Relaxed point defects in Se6Y4Na3S2Ag (P3m1)

Each is one defect in a periodic cell, named by the atoms that it adds and removes. Nearby atoms may have rearranged, and its site needn't be the most stable one. Unless it was free, the lattice is the bulk crystal's, which may come from another functional.

One interstitial Y atom (Ag7Na21S14Se42Y29, charge +2, atomic moments summing to 0.6 μB), relaxed in r2SCAN:
113
Lattice="2.0521 10.6632 0 10.2606 3.5544 0 4.1043 0 -27.4953" pbc="T T T"
Se 6.159 3.547 -27.484
Se 8.184 7.074 -27.489
Se 12.252 7.097 -27.481
Se 16.394 14.135 -27.488
Y 6.108 1.163 -25.923
Y 12.31 4.72 -25.922
Y 14.343 8.232 -25.918
Y 10.256 8.264 -25.853
Y 8.163 4.683 -25.835
Y 6.12 8.27 -25.841
Y 12.291 11.812 -25.677
Se 6.112 5.89 -24.306
Se 10.246 5.875 -24.322
Se 14.339 5.886 -24.33
Se 8.194 9.459 -24.318
Se 8.142 2.332 -24.242
Se 12.309 9.407 -24.246
Se 14.365 13.038 -24.246
Na 6.116 3.532 -22.315
Na 10.242 3.555 -22.298
Na 8.19 7.082 -22.333
Na 12.291 7.067 -22.318
Na 10.219 10.626 -22.298
Na 14.353 10.631 -22.294
Na 6.152 10.65 -22.317
Se 6.136 1.167 -20.52
Se 4.085 4.717 -20.519
Se 8.187 4.724 -20.526
Se 12.298 4.722 -20.519
Se 6.143 8.275 -20.526
Se 10.239 8.269 -20.524
Se 12.293 11.83 -20.525
Y 4.089 2.349 -18.875
Y 8.192 2.352 -18.884
Y 6.141 5.906 -18.882
Y 10.243 5.904 -18.882
Y 8.192 9.458 -18.881
Y 12.294 9.459 -18.885
Y 14.351 13.012 -18.886
S 6.144 3.539 -17.437
S 10.248 3.534 -17.44
S 4.089 7.09 -17.44
S 8.195 7.09 -17.437
S 12.298 7.091 -17.439
S 6.142 10.64 -17.437
S 10.249 10.644 -17.44
Na 4.098 4.731 -15.666
Na 8.199 4.732 -15.667
Na 12.31 4.727 -15.67
Na 6.15 8.285 -15.664
Na 10.262 8.283 -15.667
Na 8.206 11.835 -15.673
Na 12.305 11.839 -15.665
S 4.113 2.368 -13.88
S 8.211 2.37 -13.881
S 6.161 5.926 -13.879
S 10.266 5.925 -13.879
S 4.109 9.483 -13.878
S 8.215 9.483 -13.878
S 12.316 9.48 -13.878
Y 6.166 3.558 -12.444
Y 10.267 3.556 -12.445
Y 4.111 7.112 -12.446
Y 8.215 7.113 -12.446
Y 12.322 7.11 -12.447
Y 6.163 10.665 -12.442
Y 10.269 10.666 -12.441
Se 2.059 1.19 -10.795
Se 4.115 4.742 -10.803
Se 8.223 4.746 -10.798
Se 6.166 8.296 -10.799
Se 10.272 8.291 -10.798
Se 8.219 11.853 -10.804
Se 12.324 11.851 -10.799
Na 4.123 2.387 -9.032
Na 8.226 2.387 -9.024
Na 6.173 5.939 -9.021
Na 10.27 5.933 -9.012
Na 4.114 9.483 -9.019
Na 8.223 9.489 -9.031
Na 12.34 9.487 -9.023
Se 6.157 10.679 -7.052
Se 10.321 10.684 -7.06
Se 2.099 3.602 -6.993
Se 6.185 3.629 -7.041
Se 10.28 3.582 -6.991
Se 4.135 7.13 -6.997
Se 8.234 7.146 -6.989
Y 8.231 11.88 -5.571
Y 2.095 1.24 -5.462
Y 6.178 8.317 -5.452
Y 4.126 4.766 -5.407
Y 8.237 4.758 -5.429
Y 10.279 8.341 -5.45
Y 12.351 11.874 -5.446
Se 6.176 5.893 -3.761
Se 1.989 6.014 -3.752
Se 10.311 5.956 -3.806
Se 4.195 9.578 -3.793
Se 4.223 2.347 -3.73
Se 8.249 9.573 -3.742
Se 10.202 13.009 -3.743
Ag 2.143 3.591 -2.569
Ag 10.264 3.611 -2.566
Ag 4.103 7.243 -2.601
Ag 8.282 7.066 -2.549
Ag 6.261 8.94 -1.87
Y 8.197 11.844 -1.889
Ag 11.768 11.608 -1.774
Ag 4.631 4.671 -1.67
Se 6.185 3.404 -0.023
Se 10.109 10.64 -0.025
Se 6.208 10.742 -0.02

S in place of one Na atom (Ag7Na20S15Se42Y28, charge +1), relaxed in r2SCAN:
112
Lattice="2.0521 10.6632 0 10.2606 3.5544 0 4.1043 0 -27.4953" pbc="T T T"
Se 8.345 6.997 -27.476
Se 6.153 3.486 -27.379
Se 10.293 3.524 -27.407
Se 12.383 7.054 -27.415
Se 6.157 10.631 -27.387
Se 14.414 10.722 -27.421
Y 6.282 1.038 -25.967
Y 6.37 8.204 -25.974
Y 14.382 8.386 -25.971
Y 12.272 4.74 -25.867
Y 10.329 8.235 -25.861
Y 12.27 11.808 -25.94
Y 8.222 4.674 -25.846
Se 8.256 2.3 -24.255
Se 6.154 5.847 -24.262
Se 8.276 9.415 -24.3
Se 12.389 9.491 -24.251
Se 4.261 2.209 -24.213
Se 10.253 5.91 -24.224
Se 14.606 12.933 -24.216
S 13.28 4.156 -23.095
Na 6.218 3.534 -22.254
Na 10.164 3.591 -22.269
Na 8.127 7.168 -22.326
Na 12.223 7.165 -22.287
Na 14.404 10.599 -22.252
Na 10.181 10.657 -22.33
Se 6.141 1.211 -20.46
Se 4.082 4.73 -20.482
Se 8.178 4.763 -20.462
Se 6.117 8.291 -20.457
Se 10.225 8.306 -20.479
Se 12.29 11.854 -20.496
Se 12.245 4.776 -20.409
Y 8.16 9.504 -18.881
Y 12.28 9.489 -18.856
Y 14.345 13.02 -18.859
Y 4.108 2.372 -18.847
Y 8.185 2.369 -18.847
Y 6.125 5.947 -18.841
Y 10.197 5.958 -18.81
S 6.139 3.566 -17.383
S 10.244 3.566 -17.401
S 4.067 7.111 -17.391
S 8.17 7.129 -17.382
S 12.289 7.122 -17.404
S 6.125 10.668 -17.395
S 10.238 10.665 -17.396
Na 4.081 4.745 -15.657
Na 12.289 4.747 -15.667
Na 8.194 4.75 -15.652
Na 6.135 8.305 -15.654
Na 10.235 8.311 -15.657
Na 8.187 11.853 -15.654
Na 12.29 11.855 -15.659
S 4.09 2.377 -13.853
S 8.199 2.373 -13.852
S 6.149 5.93 -13.851
S 10.253 5.931 -13.851
S 4.097 9.486 -13.855
S 8.197 9.487 -13.85
S 12.3 9.481 -13.852
Y 6.148 3.56 -12.423
Y 10.255 3.559 -12.425
Y 4.096 7.114 -12.426
Y 8.203 7.114 -12.424
Y 12.304 7.114 -12.421
Y 6.149 10.67 -12.424
Y 10.254 10.667 -12.42
Se 2.051 1.187 -10.782
Se 4.096 4.743 -10.782
Se 8.206 4.741 -10.782
Se 6.153 8.297 -10.782
Se 10.256 8.294 -10.784
Se 8.203 11.85 -10.782
Se 12.309 11.852 -10.781
Na 4.108 2.373 -9.002
Na 6.157 5.923 -9.004
Na 10.267 5.922 -9.003
Na 4.111 9.482 -9.002
Na 8.212 9.48 -9.001
Na 12.306 9.48 -9.002
Na 10.264 13.03 -8.999
Se 2.067 3.549 -7.058
Se 6.166 3.546 -7.051
Se 10.274 3.548 -7.056
Se 8.213 7.106 -7.059
Se 4.113 7.109 -7.048
Se 6.172 10.659 -7.041
Se 10.268 10.663 -7.046
Y 2.063 1.18 -5.476
Y 4.119 4.739 -5.484
Y 8.224 4.733 -5.486
Y 6.169 8.288 -5.465
Y 10.272 8.281 -5.489
Y 8.221 11.844 -5.461
Y 12.322 11.84 -5.472
Se 4.113 2.383 -3.832
Se 2.058 5.9 -3.837
Se 6.176 5.911 -3.844
Se 10.274 5.912 -3.844
Se 4.105 9.475 -3.832
Se 8.239 9.461 -3.831
Se 10.279 13.033 -3.835
Ag 6.17 10.672 -2.55
Ag 6.177 3.552 -2.458
Ag 4.096 7.099 -2.516
Ag 8.213 7.086 -2.465
Ag 10.288 10.675 -2.475
Ag 2.035 3.533 -2.426
Ag 10.269 3.563 -2.434
Se 6.253 10.57 -0.005

S in place of one Na atom (Ag7Na20S15Se42Y28, charge +3), loosely relaxed in r2SCAN:
112
Lattice="2.0521 10.6632 0 10.2606 3.5544 0 4.1043 0 -27.4953" pbc="T T T"
Se 10.144 10.545 -27.489
Se 10.225 3.535 -27.39
Se 8.236 7.055 -27.404
Se 12.364 7.115 -27.363
Se 14.361 10.917 -27.4
Se 16.382 14.21 -27.353
Se 6.062 3.499 -27.306
Y 14.359 8.577 -26.052
Y 12.235 4.754 -25.967
Y 12.059 11.77 -26.05
Y 6.161 1.092 -25.878
Y 6.3 8.28 -25.869
Y 8.167 4.711 -25.846
Y 10.265 8.222 -25.842
Se 12.353 9.542 -24.281
Se 8.203 2.318 -24.248
Se 6.102 5.894 -24.241
Se 10.28 5.876 -24.205
Se 8.231 9.45 -24.193
Se 4.05 2.064 -23.915
Se 14.616 13.201 -23.907
S 3.671 0.24 -22.561
Na 10.102 3.518 -22.374
Na 8.192 7.106 -22.375
Na 12.225 7.267 -22.392
Na 10.248 10.653 -22.365
Na 6.223 3.578 -22.318
Na 14.394 10.596 -22.311
Se 12.559 4.594 -20.912
Se 6.184 1.204 -20.555
Se 12.335 11.83 -20.553
Se 4.106 4.714 -20.544
Se 8.242 4.77 -20.516
Se 6.17 8.289 -20.548
Se 10.253 8.266 -20.521
Y 4.221 2.392 -18.882
Y 8.262 2.366 -18.904
Y 6.129 5.916 -18.907
Y 8.197 9.525 -18.919
Y 12.3 9.457 -18.904
Y 14.4 12.921 -18.893
Y 10.083 6.038 -18.772
S 10.348 3.6 -17.584
S 12.32 7.028 -17.574
S 6.195 3.556 -17.471
S 4.102 7.08 -17.467
S 6.139 10.676 -17.518
S 10.269 10.668 -17.48
S 8.148 7.15 -17.423
Na 12.326 4.735 -15.657
Na 4.118 4.727 -15.607
Na 8.186 4.74 -15.588
Na 6.134 8.309 -15.6
Na 10.251 8.327 -15.593
Na 8.215 11.844 -15.616
Na 12.312 11.836 -15.615
S 4.103 2.371 -13.897
S 8.208 2.373 -13.898
S 6.154 5.925 -13.889
S 10.259 5.927 -13.903
S 4.101 9.483 -13.895
S 8.205 9.484 -13.891
S 12.309 9.474 -13.899
Y 6.154 3.555 -12.421
Y 10.262 3.557 -12.429
Y 4.103 7.11 -12.425
Y 8.208 7.111 -12.423
Y 12.312 7.106 -12.428
Y 6.155 10.666 -12.425
Y 10.261 10.666 -12.42
Se 2.055 1.183 -10.799
Se 4.101 4.738 -10.801
Se 8.211 4.738 -10.8
Se 6.156 8.295 -10.798
Se 10.263 8.292 -10.804
Se 8.209 11.846 -10.8
Se 12.315 11.849 -10.798
Na 4.105 2.371 -8.986
Na 6.156 5.92 -8.988
Na 10.262 5.92 -8.989
Na 4.106 9.479 -8.983
Na 8.207 9.477 -8.984
Na 12.308 9.475 -8.99
Na 10.258 13.028 -8.986
Se 6.149 3.547 -7.012
Se 10.254 3.548 -7.025
Se 2.05 3.551 -7.024
Se 4.101 7.103 -7.016
Se 8.2 7.107 -7.023
Se 6.157 10.661 -7.007
Se 10.247 10.659 -7.014
Y 2.043 1.179 -5.452
Y 4.101 4.738 -5.451
Y 8.206 4.736 -5.457
Y 10.258 8.282 -5.457
Y 12.303 11.837 -5.454
Y 6.151 8.291 -5.442
Y 8.2 11.846 -5.43
Se 4.084 2.386 -3.777
Se 2.045 5.899 -3.782
Se 6.161 5.919 -3.791
Se 10.258 5.912 -3.795
Se 4.08 9.467 -3.797
Se 8.224 9.46 -3.775
Se 10.264 13.037 -3.794
Ag 6.15 10.662 -2.559
Ag 6.16 3.549 -2.469
Ag 4.093 7.099 -2.476
Ag 10.281 10.673 -2.475
Ag 2.013 3.537 -2.382
Ag 10.261 3.556 -2.429
Ag 8.209 7.079 -2.438

S in place of one Na atom (Ag7Na20S15Se42Y28, charge -1), relaxed in r2SCAN:
112
Lattice="2.0521 10.6632 0 10.2606 3.5544 0 4.1043 0 -27.4953" pbc="T T T"
Se 6.145 3.522 -27.411
Se 10.248 3.519 -27.409
Se 8.193 7.076 -27.405
Se 12.295 7.074 -27.409
Se 6.145 10.631 -27.407
Se 10.249 10.632 -27.406
Se 14.35 10.635 -27.405
Y 6.147 1.153 -25.858
Y 8.201 4.702 -25.858
Y 12.302 4.703 -25.86
Y 6.147 8.262 -25.856
Y 10.248 8.259 -25.856
Y 14.354 8.259 -25.864
Y 12.302 11.815 -25.848
Se 4.096 2.339 -24.246
Se 8.201 2.335 -24.231
Se 6.157 5.886 -24.238
Se 10.257 5.885 -24.232
Se 8.198 9.446 -24.238
Se 12.308 9.434 -24.239
Se 14.364 13 -24.238
Na 6.157 3.492 -22.385
Na 10.302 3.526 -22.374
Na 8.231 7.067 -22.4
Na 12.333 7.059 -22.361
Na 10.253 10.601 -22.397
Na 14.392 10.586 -22.414
Na 6.149 10.688 -22.386
Se 6.193 8.336 -20.605
Se 12.384 11.733 -20.601
Se 6.177 1.148 -20.534
Se 4.173 4.632 -20.525
Se 8.206 4.657 -20.477
Se 12.373 4.746 -20.472
Se 10.271 8.226 -20.541
Y 8.338 2.21 -18.984
Y 6.172 6.041 -19.035
Y 12.382 9.364 -18.951
Y 10.291 5.882 -18.9
Y 8.248 9.465 -18.873
Y 14.383 13.019 -18.941
Y 4.267 2.315 -18.683
S 10.275 3.501 -17.462
S 4.109 7.09 -17.485
S 8.221 7.082 -17.457
S 6.1 10.496 -17.459
S 10.399 10.488 -17.512
S 12.29 7.036 -17.406
S 5.698 4.157 -17.133
S 6.546 2.254 -16.973
Na 8.184 4.702 -15.686
Na 12.358 4.687 -15.683
Na 6.16 8.27 -15.697
Na 10.199 8.291 -15.693
Na 12.189 11.856 -15.701
Na 3.758 4.832 -15.501
S 4.02 2.417 -13.787
S 8.243 2.41 -13.76
S 10.241 5.932 -13.806
S 6.126 5.955 -13.791
S 8.191 9.438 -13.789
S 4.08 9.487 -13.821
S 12.254 9.512 -13.778
Y 6.132 3.555 -12.452
Y 6.155 10.689 -12.455
Y 10.244 3.569 -12.374
Y 4.088 7.135 -12.374
Y 8.188 7.118 -12.378
Y 12.279 7.112 -12.357
Y 10.203 10.698 -12.417
Se 8.178 11.868 -10.759
Se 2.049 1.182 -10.727
Se 8.178 4.74 -10.731
Se 4.098 4.751 -10.741
Se 6.135 8.323 -10.737
Se 10.236 8.315 -10.721
Se 12.294 11.852 -10.73
Na 4.097 2.378 -8.99
Na 8.197 2.374 -8.991
Na 6.153 5.938 -8.989
Na 10.251 5.922 -8.987
Na 4.1 9.483 -8.98
Na 8.197 9.5 -8.985
Na 12.316 9.486 -8.988
Se 2.064 3.558 -7.03
Se 6.167 3.558 -7.03
Se 10.271 3.558 -7.027
Se 4.116 7.11 -7.027
Se 8.219 7.113 -7.03
Se 6.169 10.666 -7.027
Se 10.272 10.667 -7.029
Y 2.066 1.188 -5.445
Y 4.119 4.74 -5.446
Y 8.221 4.742 -5.446
Y 6.17 8.295 -5.446
Y 10.275 8.295 -5.447
Y 12.327 11.849 -5.448
Y 8.222 11.85 -5.446
Se 4.122 2.368 -3.822
Se 2.071 5.925 -3.825
Se 6.173 5.924 -3.824
Se 10.276 5.924 -3.822
Se 4.121 9.477 -3.823
Se 8.228 9.479 -3.823
Se 10.279 13.033 -3.823
Ag 2.08 3.561 -2.439
Ag 6.185 3.558 -2.436
Ag 10.289 3.552 -2.434
Ag 4.128 7.11 -2.432
Ag 8.23 7.114 -2.436
Ag 6.181 10.663 -2.434
Ag 10.293 10.667 -2.433

S in place of one Na atom (Ag7Na20S15Se42Y28, charge -3), loosely relaxed in r2SCAN:
112
Lattice="2.0521 10.6632 0 10.2606 3.5544 0 4.1043 0 -27.4953" pbc="T T T"
Se 4.098 0.004 -27.417
Se 6.151 3.563 -27.416
Se 10.254 3.558 -27.415
Se 8.202 7.116 -27.415
Se 12.31 7.114 -27.414
Se 10.259 10.669 -27.417
Se 14.359 10.67 -27.411
Y 6.153 1.188 -25.844
Y 8.205 4.744 -25.835
Y 12.309 4.742 -25.836
Y 6.152 8.297 -25.831
Y 10.258 8.296 -25.837
Y 14.363 8.298 -25.831
Y 12.31 11.85 -25.83
Se 4.107 2.372 -24.252
Se 8.206 2.367 -24.253
Se 8.205 9.483 -24.252
Se 6.159 5.925 -24.243
Se 10.259 5.926 -24.245
Se 12.307 9.475 -24.243
Se 14.363 13.039 -24.244
Na 6.237 3.51 -22.251
Na 14.363 10.662 -22.263
Na 6.155 10.754 -22.251
Na 10.259 3.557 -22.246
Na 8.211 7.115 -22.244
Na 12.314 7.109 -22.241
Na 10.184 10.615 -22.248
Se 4.215 4.643 -20.585
Se 6.18 8.439 -20.576
Se 12.176 11.801 -20.575
Se 6.156 1.185 -20.487
Se 8.247 4.71 -20.488
Se 12.322 4.79 -20.486
Se 10.21 8.279 -20.485
Y 6.197 6.073 -19.056
Y 12.429 9.369 -19.053
Y 14.219 12.995 -19.05
Y 10.263 5.925 -18.889
Y 4.289 2.253 -18.536
Y 8.027 2.27 -18.545
Y 8.23 9.692 -18.532
S 4.103 7.115 -17.534
S 10.184 3.562 -17.381
S 6.136 4.078 -17.436
S 12.345 7.036 -17.377
S 8.252 7.161 -17.386
S 5.717 10.396 -17.435
S 10.722 10.397 -17.432
S 8.224 11.854 -16.943
Na 12.276 4.681 -15.758
Na 4.07 4.813 -15.806
Na 8.179 4.797 -15.76
Na 6.112 8.226 -15.803
Na 10.328 8.274 -15.756
Na 12.381 11.838 -15.801
S 4.048 2.399 -13.776
S 8.255 2.403 -13.778
S 6.145 5.94 -13.794
S 10.262 5.924 -13.78
S 8.212 9.416 -13.771
S 4.093 9.464 -13.791
S 12.329 9.478 -13.793
Y 6.154 3.529 -12.486
Y 6.181 10.674 -12.489
Y 10.242 10.682 -12.486
Y 10.255 3.55 -12.397
Y 4.104 7.109 -12.394
Y 8.207 7.109 -12.396
Y 12.318 7.11 -12.396
Se 8.207 11.845 -10.773
Se 2.068 1.172 -10.734
Se 4.121 4.736 -10.733
Se 8.192 4.727 -10.731
Se 6.152 8.307 -10.735
Se 10.26 8.309 -10.733
Se 12.306 11.831 -10.732
Na 4.107 2.369 -9.04
Na 6.161 5.929 -9.031
Na 10.259 5.917 -9.04
Na 4.107 9.477 -9.033
Na 8.207 9.492 -9.038
Na 12.313 9.471 -9.028
Na 10.256 13.021 -9.043
Se 10.261 3.554 -7.052
Se 8.211 7.108 -7.051
Se 2.052 3.552 -7.049
Se 6.159 3.551 -7.05
Se 4.107 7.108 -7.048
Se 6.158 10.664 -7.048
Se 10.26 10.664 -7.049
Y 2.053 1.183 -5.468
Y 4.106 4.737 -5.47
Y 8.212 4.738 -5.469
Y 6.161 8.293 -5.469
Y 10.262 8.292 -5.468
Y 8.209 11.845 -5.465
Y 12.315 11.847 -5.471
Se 4.106 2.367 -3.846
Se 2.057 5.922 -3.85
Se 6.16 5.919 -3.849
Se 10.264 5.92 -3.846
Se 4.11 9.474 -3.849
Se 8.216 9.474 -3.844
Se 10.266 13.029 -3.848
Ag 6.163 3.543 -2.435
Ag 10.272 3.538 -2.436
Ag 2.056 3.557 -2.435
Ag 4.11 7.1 -2.434
Ag 8.206 7.097 -2.432
Ag 6.163 10.654 -2.436
Ag 10.274 10.659 -2.429

S in place of one Na atom (Ag7Na20S15Se42Y28, charge +2, atomic moments summing to 0.7 μB), loosely relaxed in r2SCAN:
112
Lattice="2.0521 10.6632 0 10.2606 3.5544 0 4.1043 0 -27.4953" pbc="T T T"
Se 10.245 10.602 -27.456
Se 10.198 3.537 -27.428
Se 8.257 7.057 -27.424
Se 12.35 7.147 -27.426
Se 6.139 10.645 -27.386
Se 14.364 10.836 -27.377
Se 6.073 3.509 -27.315
Y 12.237 4.771 -26.028
Y 14.338 8.491 -25.975
Y 6.192 1.076 -25.9
Y 6.31 8.265 -25.893
Y 12.164 11.831 -25.939
Y 8.169 4.721 -25.837
Y 10.276 8.252 -25.84
Se 8.176 2.335 -24.227
Se 6.115 5.904 -24.227
Se 10.299 5.877 -24.231
Se 8.237 9.447 -24.232
Se 12.345 9.535 -24.241
Se 4.066 2.214 -24.102
Se 14.485 13.101 -24.121
S 13.509 4.036 -22.771
Na 8.18 7.138 -22.355
Na 12.24 7.25 -22.36
Na 6.2 3.545 -22.28
Na 10.112 3.535 -22.338
Na 14.41 10.612 -22.275
Na 10.216 10.652 -22.343
Se 12.367 4.71 -20.595
Se 6.19 1.195 -20.493
Se 4.116 4.707 -20.501
Se 8.221 4.742 -20.497
Se 6.165 8.27 -20.491
Se 10.267 8.282 -20.506
Se 12.341 11.831 -20.516
Y 8.246 2.344 -18.873
Y 4.212 2.37 -18.854
Y 6.166 5.923 -18.871
Y 8.201 9.495 -18.905
Y 12.317 9.458 -18.88
Y 14.407 12.935 -18.867
Y 10.183 5.967 -18.846
S 10.331 3.569 -17.496
S 12.329 7.053 -17.497
S 6.2 3.545 -17.413
S 4.112 7.074 -17.417
S 8.219 7.11 -17.417
S 10.286 10.642 -17.432
S 6.157 10.653 -17.447
Na 12.326 4.734 -15.668
Na 4.119 4.718 -15.638
Na 8.228 4.74 -15.636
Na 6.162 8.295 -15.63
Na 10.266 8.295 -15.645
Na 8.229 11.829 -15.641
Na 12.323 11.834 -15.646
S 4.109 2.365 -13.875
S 8.215 2.364 -13.881
S 6.164 5.919 -13.874
S 10.266 5.921 -13.876
S 4.109 9.478 -13.877
S 8.211 9.474 -13.875
S 12.314 9.47 -13.879
Y 6.164 3.549 -12.428
Y 10.264 3.549 -12.43
Y 4.108 7.105 -12.43
Y 8.214 7.106 -12.425
Y 12.317 7.103 -12.428
Y 6.163 10.658 -12.427
Y 10.264 10.659 -12.426
Se 2.06 1.176 -10.799
Se 4.108 4.733 -10.801
Se 8.214 4.735 -10.798
Se 6.16 8.287 -10.798
Se 10.265 8.288 -10.802
Se 8.212 11.843 -10.8
Se 12.315 11.841 -10.799
Na 4.108 2.371 -8.997
Na 6.156 5.918 -8.995
Na 10.265 5.92 -8.997
Na 4.107 9.473 -8.997
Na 8.21 9.475 -8.995
Na 12.306 9.474 -8.997
Na 10.259 13.027 -8.994
Se 10.254 3.543 -7.043
Se 2.051 3.553 -7.047
Se 6.148 3.554 -7.029
Se 4.098 7.107 -7.034
Se 8.202 7.106 -7.04
Se 6.157 10.662 -7.033
Se 10.251 10.661 -7.032
Y 2.041 1.182 -5.473
Y 4.094 4.74 -5.463
Y 8.211 4.735 -5.463
Y 6.153 8.291 -5.455
Y 10.261 8.284 -5.469
Y 12.305 11.835 -5.457
Y 8.203 11.852 -5.449
Se 4.076 2.379 -3.81
Se 2.04 5.9 -3.796
Se 6.156 5.92 -3.818
Se 10.266 5.912 -3.819
Se 4.094 9.473 -3.815
Se 8.223 9.479 -3.808
Se 10.264 13.031 -3.811
Ag 6.15 3.54 -2.494
Ag 4.088 7.1 -2.484
Ag 8.212 7.094 -2.488
Ag 6.153 10.667 -2.52
Ag 2.015 3.534 -2.378
Ag 10.263 3.551 -2.447
Ag 10.278 10.675 -2.444

S in place of one Na atom (Ag7Na20S15Se42Y28, charge -2, atomic moments summing to 0.7 μB), loosely relaxed in r2SCAN:
112
Lattice="2.0521 10.6632 0 10.2606 3.5544 0 4.1043 0 -27.4953" pbc="T T T"
Se 4.096 0.006 -27.403
Se 6.149 3.561 -27.405
Se 10.255 3.562 -27.402
Se 8.202 7.115 -27.401
Se 12.305 7.114 -27.401
Se 10.254 10.67 -27.403
Se 14.358 10.668 -27.398
Y 6.15 1.189 -25.839
Y 8.203 4.743 -25.834
Y 12.308 4.744 -25.833
Y 6.154 8.299 -25.831
Y 10.254 8.298 -25.834
Y 14.36 8.296 -25.829
Y 12.306 11.853 -25.83
Se 4.102 2.371 -24.24
Se 8.202 2.37 -24.238
Se 6.158 5.928 -24.23
Se 10.256 5.927 -24.23
Se 8.205 9.485 -24.236
Se 12.304 9.479 -24.23
Se 14.361 13.04 -24.231
Na 6.203 3.523 -22.311
Na 10.248 3.56 -22.291
Na 8.202 7.121 -22.294
Na 12.301 7.108 -22.305
Na 10.209 10.64 -22.302
Na 6.146 10.724 -22.306
Na 14.361 10.67 -22.318
Se 4.176 4.662 -20.565
Se 6.151 1.186 -20.515
Se 8.221 4.719 -20.486
Se 12.321 4.792 -20.488
Se 10.212 8.295 -20.481
Se 6.169 8.409 -20.543
Se 12.202 11.823 -20.549
Y 6.177 6.044 -19.001
Y 12.417 9.389 -19.038
Y 14.25 13.011 -19.005
Y 10.255 5.93 -18.884
Y 4.252 2.272 -18.654
Y 8.08 2.31 -18.668
Y 8.219 9.64 -18.643
S 4.091 7.126 -17.509
S 10.19 3.562 -17.396
S 6.078 3.956 -17.445
S 12.344 7.065 -17.414
S 8.221 7.153 -17.393
S 10.652 10.416 -17.405
S 5.794 10.504 -17.439
S 8.543 11.714 -16.914
Na 4.056 4.803 -15.754
Na 6.117 8.287 -15.76
Na 12.272 4.715 -15.729
Na 8.149 4.76 -15.737
Na 10.3 8.241 -15.701
Na 12.368 11.863 -15.741
S 4.052 2.396 -13.801
S 8.256 2.399 -13.793
S 6.147 5.934 -13.812
S 10.259 5.922 -13.798
S 8.21 9.418 -13.793
S 4.096 9.474 -13.813
S 12.318 9.478 -13.81
Y 6.156 3.528 -12.483
Y 6.181 10.675 -12.484
Y 10.238 10.679 -12.478
Y 10.255 3.551 -12.4
Y 4.104 7.11 -12.408
Y 8.206 7.11 -12.402
Y 12.318 7.108 -12.403
Se 8.206 11.846 -10.778
Se 2.068 1.174 -10.744
Se 4.119 4.739 -10.749
Se 8.194 4.729 -10.742
Se 6.149 8.303 -10.749
Se 10.262 8.305 -10.747
Se 12.309 11.83 -10.747
Na 4.109 2.371 -9.027
Na 6.162 5.926 -9.019
Na 10.261 5.92 -9.026
Na 4.106 9.475 -9.021
Na 8.208 9.486 -9.028
Na 12.313 9.472 -9.016
Na 10.258 13.021 -9.031
Se 2.055 3.552 -7.04
Se 6.161 3.552 -7.04
Se 10.261 3.553 -7.043
Se 4.107 7.105 -7.041
Se 8.21 7.109 -7.042
Se 6.161 10.661 -7.041
Se 10.259 10.663 -7.038
Y 2.054 1.181 -5.461
Y 4.109 4.735 -5.462
Y 8.212 4.737 -5.462
Y 6.158 8.29 -5.461
Y 10.264 8.289 -5.461
Y 8.209 11.846 -5.459
Y 12.316 11.846 -5.464
Se 4.107 2.365 -3.835
Se 2.059 5.921 -3.839
Se 6.161 5.918 -3.837
Se 10.264 5.918 -3.835
Se 4.109 9.473 -3.837
Se 8.215 9.474 -3.835
Se 10.265 13.028 -3.838
Ag 6.163 3.545 -2.428
Ag 10.27 3.537 -2.429
Ag 2.058 3.554 -2.43
Ag 4.112 7.098 -2.426
Ag 8.209 7.1 -2.425
Ag 6.161 10.653 -2.428
Ag 10.273 10.657 -2.424
